Relaxed crystal structures

Bi4Ti3O12 (Cc), relaxed in HSE06:
{"group": "Cc", "cell": {"a": 33.259, "b": 5.396, "c": 5.477, "beta": 90.27}, "sites": [["Bi", "4a", 0, 0.238, 0], ["Bi", "4a", 0.0764, 0.2544, 0.4906], ["Bi", "4a", 0.2243, 0.2568, 0.4565], ["Bi", "4a", 0.3569, 0.252, 0.4489], ["Ti", "4a", 0.1628, 0.2486, 0.9006], ["Ti", "4a", 0.2931, 0.246, 0.902], ["Ti", "4a", 0.4177, 0.2467, 0.9006], ["O", "4a", 0.0398, 0.4935, 0.2074], ["O", "4a", 0.0397, 0.0041, 0.7039], ["O", "4a", 0.1111, 0.2256, 0.8915], ["O", "4a", 0.1717, 0.4735, 0.609], ["O", "4a", 0.1798, 0.0087, 0.1449], ["O", "4a", 0.236, 0.3113, 0.8524], ["O", "4a", 0.2864, 0.0361, 0.5827], ["O", "4a", 0.3028, 0.4757, 0.1382], ["O", "4a", 0.3515, 0.18, 0.8496], ["O", "4a", 0.4014, 0.4745, 0.148], ["O", "4a", 0.4149, 0.0454, 0.5842], ["O", "4a", 0.4703, 0.3036, 0.8851]]}

In4Hf3O12 (P-1), relaxed in HSE06:
{"group": "P-1", "cell": {"a": 6.214, "b": 6.167, "c": 6.348, "alpha": 99.45, "beta": 99.57, "gamma": 98.27}, "sites": [["Hf", "1a", 0, 0, 0], ["Hf", "2i", 0.6071, 0.3097, 0.1351], ["In", "2i", 0.1426, 0.6002, 0.3237], ["In", "2i", 0.3054, 0.1293, 0.5985], ["O", "2i", 0.3228, 0.088, 0.9488], ["O", "2i", 0.9351, 0.3134, 0.1087], ["O", "2i", 0.0909, 0.9345, 0.3106], ["O", "2i", 0.5705, 0.1804, 0.4082], ["O", "2i", 0.4135, 0.5668, 0.1658], ["O", "2i", 0.1904, 0.4269, 0.594]]}

Sc4Sn3O12 (P-1), relaxed in HSE06:
{"group": "P-1", "cell": {"a": 6.041, "b": 6.262, "c": 6.08, "alpha": 99.04, "beta": 99.18, "gamma": 100.22}, "sites": [["Sn", "1a", 0, 0, 0], ["Sn", "2i", 0.602, 0.3289, 0.1483], ["Sc", "2i", 0.1336, 0.6109, 0.3164], ["Sc", "2i", 0.3021, 0.1322, 0.603], ["O", "2i", 0.3239, 0.1136, 0.9521], ["O", "2i", 0.9281, 0.3104, 0.096], ["O", "2i", 0.0802, 0.938, 0.3173], ["O", "2i", 0.5822, 0.1769, 0.4161], ["O", "2i", 0.4119, 0.5736, 0.173], ["O", "2i", 0.1867, 0.4215, 0.5786]]}

Lu4Sn3O12 (P-1), relaxed in HSE06:
{"group": "P-1", "cell": {"a": 6.253, "b": 6.509, "c": 6.18, "alpha": 97.92, "beta": 99.74, "gamma": 100.64}, "sites": [["Sn", "1a", 0, 0, 0], ["Sn", "2i", 0.5987, 0.3332, 0.1519], ["Lu", "2i", 0.1302, 0.6116, 0.3026], ["Lu", "2i", 0.302, 0.1335, 0.611], ["O", "2i", 0.3217, 0.1237, 0.9738], ["O", "2i", 0.9118, 0.2996, 0.0831], ["O", "2i", 0.066, 0.9421, 0.3127], ["O", "2i", 0.5863, 0.1791, 0.4152], ["O", "2i", 0.4196, 0.5731, 0.167], ["O", "2i", 0.1916, 0.4319, 0.5875]]}

Ge3Sb4O12 (I-43d), relaxed in HSE06:
{"group": "I-43d", "cell": {"a": 10.64}, "sites": [["Sb", "16c", 0.1017, 0.1017, 0.1017], ["Ge", "12a", 0.375, 0, 0.25], ["O", "48e", 0.0728, 0.1337, 0.2843]]}

Ga4Ge3O12 (C2/m), relaxed in HSE06:
{"group": "C2/m", "cell": {"a": 13.673, "b": 2.943, "c": 10.089, "beta": 106.97}, "sites": [["Ge", "2a", 0, 0, 0], ["Ge", "4i", 0.5701, 0, 0.7323], ["Ga", "4i", 0.1451, 0, 0.4767], ["Ga", "4i", 0.7048, 0, 0.2043], ["O", "4i", 0.7044, 0, 0.3877], ["O", "4i", 0.6156, 0, 0.5785], ["O", "4i", 0.0174, 0, 0.3293], ["O", "4i", 0.1382, 0, 0.1153], ["O", "4i", 0.1631, 0, 0.8082], ["O", "4i", 0.5303, 0, 0.8998]]}

Al4Ge3O12 (C2/m), relaxed in HSE06:
{"group": "C2/m", "cell": {"a": 13.399, "b": 2.883, "c": 9.951, "beta": 107.74}, "sites": [["Ge", "2a", 0, 0, 0], ["Ge", "4i", 0.5706, 0, 0.7272], ["Al", "4i", 0.1483, 0, 0.4772], ["Al", "4i", 0.7044, 0, 0.209], ["O", "4i", 0.7057, 0, 0.3889], ["O", "4i", 0.6165, 0, 0.5719], ["O", "4i", 0.0209, 0, 0.3344], ["O", "4i", 0.1412, 0, 0.1264], ["O", "4i", 0.1668, 0, 0.8042], ["O", "4i", 0.5334, 0, 0.9006]]}

Ga4Zr3O12 (C2/m), relaxed in HSE06:
{"group": "C2/m", "cell": {"a": 14.35, "b": 3.163, "c": 10.811, "beta": 109.22}, "sites": [["Zr", "2a", 0, 0, 0], ["Zr", "4i", 0.5693, 0, 0.7204], ["Ga", "4i", 0.1522, 0, 0.4792], ["Ga", "4i", 0.7052, 0, 0.2202], ["O", "4i", 0.7096, 0, 0.3942], ["O", "4i", 0.6182, 0, 0.5635], ["O", "4i", 0.0269, 0, 0.3408], ["O", "4i", 0.1444, 0, 0.1437], ["O", "4i", 0.1698, 0, 0.7921], ["O", "4i", 0.538, 0, 0.9029]]}

Ga4Sn3O12 (C2/m), relaxed in HSE06:
{"group": "C2/m", "cell": {"a": 14.185, "b": 3.123, "c": 10.643, "beta": 108.91}, "sites": [["Sn", "2a", 0, 0, 0], ["Sn", "4i", 0.5702, 0, 0.7244], ["Ga", "4i", 0.1505, 0, 0.4789], ["Ga", "4i", 0.7046, 0, 0.217], ["O", "4i", 0.7079, 0, 0.3928], ["O", "4i", 0.6181, 0, 0.5654], ["O", "4i", 0.0254, 0, 0.3363], ["O", "4i", 0.1438, 0, 0.1371], ["O", "4i", 0.1696, 0, 0.7995], ["O", "4i", 0.5371, 0, 0.902]]}

Ga4Ge3O12 (P2/m), relaxed in HSE06:
{"group": "P2/m", "cell": {"a": 13.734, "b": 2.949, "c": 10.079, "beta": 107.19}, "sites": [["Ge", "1a", 0, 0, 0], ["Ge", "1e", 0.5, 0.5, 0], ["Ge", "2n", 0.0727, 0.5, 0.729], ["Ge", "2m", 0.1467, 0, 0.4665], ["Ga", "2n", 0.2188, 0.5, 0.2092], ["Ga", "2m", 0.428, 0, 0.2546], ["Ga", "2m", 0.2756, 0, 0.9355], ["Ga", "2n", 0.369, 0.5, 0.5271], ["O", "2m", 0.2763, 0, 0.1194], ["O", "2n", 0.3712, 0.5, 0.3431], ["O", "2m", 0.1934, 0, 0.3141], ["O", "2n", 0.4585, 0.5, 0.1551], ["O", "2n", 0.0876, 0.5, 0.0687], ["O", "2n", 0.059, 0.5, 0.3963], ["O", "2n", 0.2102, 0.5, 0.8473], ["O", "2m", 0.4377, 0, 0.6074], ["O", "2n", 0.2373, 0.5, 0.5411], ["O", "2m", 0.4081, 0, 0.9286], ["O", "2m", 0.1072, 0, 0.6312], ["O", "2m", 0.0433, 0, 0.8312]]}

Ga4Ge3O12 (Pnma), relaxed in HSE06:
{"group": "Pbnm", "cell": {"a": 4.841, "b": 10.272, "c": 17.695}, "sites": [["Ga", "4a", 0, 0, 0], ["Ga", "4c", 0.9948, 0.2367, 0.75], ["Ga", "8d", 0.9792, 0.2909, 0.0961], ["Ge", "4c", 0.4503, 0.0606, 0.75], ["Ge", "8d", 0.4456, 0.1081, 0.0769], ["O", "4c", 0.7967, 0.0879, 0.75], ["O", "8d", 0.8048, 0.1134, 0.0748], ["O", "4c", 0.1386, 0.3996, 0.75], ["O", "8d", 0.202, 0.4512, 0.075], ["O", "8d", 0.26, 0.1534, -0.0085], ["O", "8d", 0.2916, 0.2117, 0.3588], ["O", "8d", 0.2797, 0.1512, 0.6779]]}
